Relaxed structures from a DFT study of AlF adsorbed on W(110)

They can include metastable forms and reference structures, such as a clean host or a free molecule. Learned potentials proposed many of the starting structures, and made any amorphous part.

A slab (AlFW64), relaxed in rev-vdW-DF2 with the first 32 atoms held:
66
Lattice="10.9878 0 0 -3.6626 10.3594 0 0 0 22.5" pbc="T T F"
W 0 0 6
W 2.747 0 6
W 5.494 0 6
W 8.241 0 6
W -0.916 2.59 6
W 1.831 2.59 6
W 4.578 2.59 6
W 7.325 2.59 6
W -1.831 5.18 6
W 0.916 5.18 6
W 3.663 5.18 6
W 6.41 5.18 6
W -2.747 7.769 6
W 0 7.769 6
W 2.747 7.769 6
W 5.494 7.769 6
W 0.916 1.295 8.243
W 3.663 1.295 8.243
W 6.41 1.295 8.243
W 9.156 1.295 8.243
W 0 3.885 8.243
W 2.747 3.885 8.243
W 5.494 3.885 8.243
W 8.241 3.885 8.243
W -0.916 6.475 8.243
W 1.831 6.475 8.243
W 4.578 6.475 8.243
W 7.325 6.475 8.243
W -1.831 9.064 8.243
W 0.916 9.064 8.243
W 3.663 9.064 8.243
W 6.41 9.064 8.243
W 8.232 0.006 10.496
W 10.982 0.001 10.489
W -0.916 2.59 10.491
W 1.827 2.59 10.489
W 4.578 2.59 10.485
W 7.33 2.59 10.489
W -1.826 5.179 10.489
W 0.924 5.173 10.496
W 3.661 5.184 10.489
W 6.417 5.19 10.467
W -2.747 7.769 10.488
W 0.002 7.764 10.489
W 2.747 7.769 10.491
W 5.491 7.775 10.489
W -0.923 10.348 10.467
W 1.832 10.355 10.489
W 3.631 1.25 12.646
W 5.525 3.929 12.646
W 7.321 6.468 12.64
W -1.827 9.07 12.64
W 0.903 1.305 12.662
W 6.386 1.311 12.713
W 9.146 1.294 12.661
W 0.01 3.886 12.661
W 2.77 3.868 12.712
W 8.253 3.875 12.662
W -0.915 6.474 12.657
W 1.833 6.465 12.661
W 4.565 6.483 12.662
W 0.929 9.056 12.662
W 3.66 9.074 12.661
W 6.409 9.065 12.657
Al 4.577 2.591 14.708
F 4.576 2.589 16.369
